Relaxed point defects in MgBeSn2P4 (I-4)

Each is one defect in a periodic cell, named by the atoms that it adds and removes. Nearby atoms may have rearranged, and its site needn't be the most stable one. Unless it was free, the lattice is the bulk crystal's, which may come from another functional.

Ga in place of one Sn atom (Be6GaMg6P24Sn11, charge +1), loosely relaxed in r2SCAN:
48
Lattice="2.8059 -8.4177 -5.6696 2.8059 8.4177 -5.6696 8.4177 -2.8059 5.6696" pbc="T T T"
Be 5.614 -2.803 -8.575
P 6.858 -1.543 -7.27
P 4.333 1.538 -7.26
P 4.387 -4.016 -7.166
Ga 5.598 -0.006 -6.146
Mg 8.396 -2.784 -5.732
Mg 2.909 -2.692 -5.665
Mg 8.379 2.771 -5.719
Sn 5.593 5.605 -5.676
Sn 5.603 -5.54 -5.579
P 12.748 -4.348 -4.204
P 9.68 -1.258 -4.203
P 4.007 4.307 -4.218
P 4.066 -6.879 -4.147
P 9.693 -6.873 -4.094
P 7.219 -4.305 -4.102
P 4.681 -0.73 -3.966
P 6.508 0.682 -3.991
Sn 5.611 -8.433 -2.866
Be 2.795 -5.61 -2.882
Sn 11.222 -2.784 -2.897
Be 8.44 -5.601 -2.78
Be 8.354 -0.135 -2.835
Be 2.875 0.108 -2.773
Sn 5.469 2.783 -2.814
Sn 11.22 2.773 -2.822
Be 8.39 5.588 -2.843
Sn 5.739 -2.798 -2.733
P 1.583 -1.271 -1.58
P 9.611 1.22 -1.593
P 7.1 4.291 -1.582
P 9.681 -9.968 -1.53
P 7.128 -6.896 -1.514
P 4.058 -4.336 -1.55
P 9.742 -4.312 -1.489
P 7.217 -1.291 -1.379
P 4.034 1.309 -1.383
Mg 11.17 -0.062 -0.073
Sn 8.458 -8.395 -0.009
Mg 0.032 -0.005 -0.044
Sn 8.385 2.778 -0.028
Sn 8.449 -2.864 0.102
Mg 5.623 0.004 0.063
P 10.018 -7.073 1.499
P 4.335 -1.566 1.518
P 6.829 -4.153 1.553
P 9.975 -1.529 1.582
Sn 8.432 0.02 2.889

Ga in place of one Sn atom (Be16GaMg16P64Sn31, charge -1), relaxed in r2SCAN:
128
Lattice="11.2236 11.2236 0 -11.2236 11.2236 0 0 11.2236 11.3392" pbc="T T T"
Mg -11.216 11.229 0.012
Mg -5.612 11.215 0.005
Mg 5.626 11.236 0.006
Sn -8.423 14.01 0.016
Sn 8.42 14.024 0.013
Mg -5.604 16.838 0
Sn -2.792 19.646 0.014
Sn 2.811 19.635 0.015
P -1.258 4.079 1.522
P -4.353 7.155 1.528
P 1.258 7.151 1.527
P -6.896 9.703 1.537
P -1.265 9.692 1.511
P 4.345 9.69 1.51
P -9.974 12.764 1.549
P -4.352 12.764 1.525
P 1.259 12.762 1.527
P -6.879 15.305 1.517
P -1.263 15.303 1.513
P 4.347 15.302 1.515
P -4.349 18.373 1.532
P 1.251 18.378 1.542
P -1.256 20.916 1.53
P 6.89 12.753 1.551
Sn -2.81 5.612 2.829
Sn 2.796 5.612 2.839
Be -5.62 8.431 2.833
Be -0.004 8.428 2.831
Be 5.614 8.432 2.832
Sn -2.811 11.224 2.828
Sn 2.806 11.227 2.829
Be -5.618 14.036 2.834
Be 0.001 14.042 2.832
Be 5.615 14.038 2.833
Sn -2.8 16.839 2.841
Sn 2.804 16.84 2.833
Be 0.023 19.68 2.871
Sn 2.75 22.424 2.887
Sn -2.757 22.471 2.884
Be -0.028 25.241 2.869
P -1.267 7.149 4.143
P -4.336 9.681 4.147
P 1.276 9.68 4.145
P -6.886 12.761 4.141
P -1.265 12.761 4.14
P 4.348 12.76 4.143
P -4.336 15.29 4.145
P 1.279 15.291 4.149
P -6.875 18.374 4.14
P -1.264 18.378 4.148
P 4.341 18.38 4.149
P -4.327 20.903 4.143
P -9.948 15.286 4.152
P 6.894 15.287 4.151
P 1.192 20.971 4.233
P -1.185 23.918 4.221
Mg 2.772 19.674 5.648
Mg -2.761 25.228 5.644
Mg -2.802 8.421 5.669
Sn 0.003 11.217 5.672
Mg -2.8 14.034 5.669
Mg 2.815 14.033 5.67
Sn -5.607 16.829 5.673
Sn 0.01 16.837 5.674
Sn 5.615 16.829 5.67
Mg -8.411 19.643 5.669
Mg -2.77 19.685 5.689
Sn -5.599 22.436 5.669
Ga 0.005 22.446 5.67
Sn 5.607 22.445 5.669
Mg 2.783 25.217 5.692
Sn -0.002 28.045 5.674
P -1.475 21.263 7.114
P 1.477 23.638 7.108
P -1.547 9.956 7.204
P -4.071 12.499 7.185
P 1.541 12.497 7.189
P -7.163 15.564 7.195
P -1.545 15.57 7.2
P 4.065 15.569 7.205
P -9.684 18.108 7.186
P -4.064 18.117 7.18
P 1.543 18.117 7.191
P 7.156 18.106 7.188
P -7.157 21.179 7.2
P 4.062 21.18 7.198
P -4.064 23.721 7.181
P -1.546 26.782 7.203
Sn -0.024 19.697 8.45
Be -2.809 11.237 8.507
Be 2.806 11.233 8.507
Sn -5.616 14.034 8.504
Sn -0.003 14.035 8.509
Sn 5.614 14.023 8.497
Be -8.421 16.841 8.505
Be 8.422 16.841 8.505
Be -2.805 16.853 8.504
Be 2.801 16.85 8.506
Sn -5.611 19.644 8.505
Sn 5.61 19.649 8.496
Be -2.779 22.432 8.467
Be 2.782 22.482 8.47
Sn 0.024 25.204 8.451
Sn 0.001 30.865 8.508
P -1.529 12.486 9.821
P -4.068 15.569 9.814
P 1.543 15.566 9.82
P -7.143 18.099 9.818
P -1.518 18.118 9.795
P 4.086 18.1 9.817
P -9.682 21.18 9.818
P -4.067 21.188 9.804
P 1.543 21.189 9.798
P 7.154 21.18 9.816
P -7.141 23.708 9.821
P -1.528 23.701 9.8
P 4.082 23.703 9.81
P -4.071 26.789 9.812
P 1.533 26.773 9.795
P -1.529 29.322 9.822
Mg -5.606 16.839 11.338
Mg -0.004 16.847 11.33
Sn -2.802 19.634 11.328
Sn 2.797 19.643 11.328
Mg 0.006 22.45 11.326
Sn -2.79 25.237 11.328
Sn 2.81 25.248 11.33
Mg 0.017 28.056 11.333

Ga in place of one Sn atom (Be16GaMg16P64Sn31, atomic moments summing to 0.6 μB), relaxed in r2SCAN:
128
Lattice="11.2236 11.2236 0 -11.2236 11.2236 0 0 11.2236 11.3392" pbc="T T T"
Mg -5.607 5.613 0.006
Mg -5.613 11.216 0.009
Mg 5.624 11.23 0.01
Sn -8.422 14.014 0.015
Sn 8.419 14.02 0.021
Mg -5.606 16.838 0
Sn -2.795 19.643 0.017
Sn 2.809 19.636 0.02
Mg 0.009 22.45 0.015
P -1.255 4.08 1.529
P -4.355 7.156 1.534
P 1.259 7.152 1.532
P -6.897 9.706 1.543
P -1.266 9.692 1.519
P 4.347 9.691 1.518
P -9.973 12.768 1.547
P -4.353 12.765 1.53
P 1.259 12.764 1.532
P -6.876 15.309 1.519
P -1.264 15.305 1.518
P 4.351 15.299 1.523
P -4.35 18.374 1.533
P 1.253 18.376 1.545
P -1.248 20.912 1.536
P 6.891 12.749 1.555
Be -5.622 8.43 2.839
Be -0.005 8.423 2.836
Be 5.615 8.426 2.837
Sn -2.812 11.222 2.833
Sn 2.805 11.224 2.835
Be -5.621 14.033 2.835
Be -0.002 14.038 2.836
Be 5.617 14.028 2.84
Sn -8.426 16.832 2.842
Sn -2.805 16.835 2.843
Sn 2.806 16.835 2.838
Sn 8.414 16.834 2.835
Be 0.026 19.665 2.878
Sn 2.749 22.426 2.888
Sn -2.749 22.464 2.887
Be -0.026 25.235 2.873
P -1.269 7.149 4.148
P 1.273 9.679 4.149
P -6.891 12.765 4.143
P -1.268 12.762 4.144
P 4.345 12.76 4.149
P -4.342 15.289 4.147
P -6.877 18.376 4.143
P -1.268 18.378 4.15
P -4.325 20.902 4.147
P -4.341 9.683 4.152
P -9.952 15.287 4.153
P 1.273 15.295 4.152
P 6.891 15.287 4.155
P 4.332 18.386 4.151
P 1.182 20.984 4.235
P -1.192 23.923 4.224
Mg -2.803 8.42 5.673
Sn 0.001 11.217 5.676
Mg -2.801 14.033 5.672
Mg 2.812 14.033 5.673
Sn -5.608 16.83 5.675
Sn 0.005 16.837 5.679
Sn 5.61 16.829 5.671
Mg -8.412 19.642 5.673
Mg -2.769 19.68 5.696
Mg 2.768 19.673 5.651
Sn -5.601 22.434 5.672
Ga 0 22.445 5.684
Sn 5.605 22.448 5.67
Mg -2.759 25.226 5.654
Mg 2.782 25.219 5.696
Sn -0.003 28.043 5.679
P -1.475 21.269 7.123
P 1.475 23.644 7.116
P -1.547 9.956 7.206
P -4.071 12.5 7.191
P 1.543 12.499 7.193
P -7.161 15.565 7.201
P -1.545 15.569 7.205
P 4.067 15.569 7.205
P -9.682 18.108 7.192
P -4.062 18.117 7.189
P 1.543 18.122 7.192
P 7.151 18.109 7.191
P -7.157 21.18 7.203
P 4.06 21.184 7.196
P -4.063 23.722 7.183
P -1.549 26.784 7.207
Be -2.809 11.232 8.509
Be 2.805 11.229 8.51
Sn -0.004 14.03 8.511
Be -2.806 16.846 8.51
Be 2.802 16.844 8.506
Be 8.418 16.838 8.507
Sn -5.612 19.642 8.51
Sn 5.606 19.647 8.501
Sn -0.026 19.687 8.454
Be -2.783 22.431 8.475
Be 2.778 22.467 8.478
Sn -5.61 25.243 8.502
Sn 0.021 25.207 8.46
Sn 5.608 25.254 8.51
Be 2.802 28.061 8.511
Sn 0 30.864 8.51
P -1.533 12.487 9.826
P -4.069 15.568 9.821
P 1.54 15.569 9.818
P -7.146 18.099 9.824
P -1.524 18.119 9.801
P 4.079 18.102 9.816
P -9.684 21.18 9.821
P -4.07 21.189 9.808
P 1.535 21.185 9.804
P 7.151 21.181 9.818
P -7.145 23.71 9.823
P -1.532 23.705 9.806
P 4.076 23.702 9.811
P -4.075 26.791 9.813
P 1.531 26.775 9.801
P -1.535 29.322 9.823
Mg -0.002 16.844 11.336
Sn -2.807 19.635 11.335
Sn 2.798 19.641 11.335
Mg 0.003 22.449 11.334
Sn -2.796 25.239 11.334
Sn 2.81 25.245 11.337
Mg 0.013 28.056 11.338
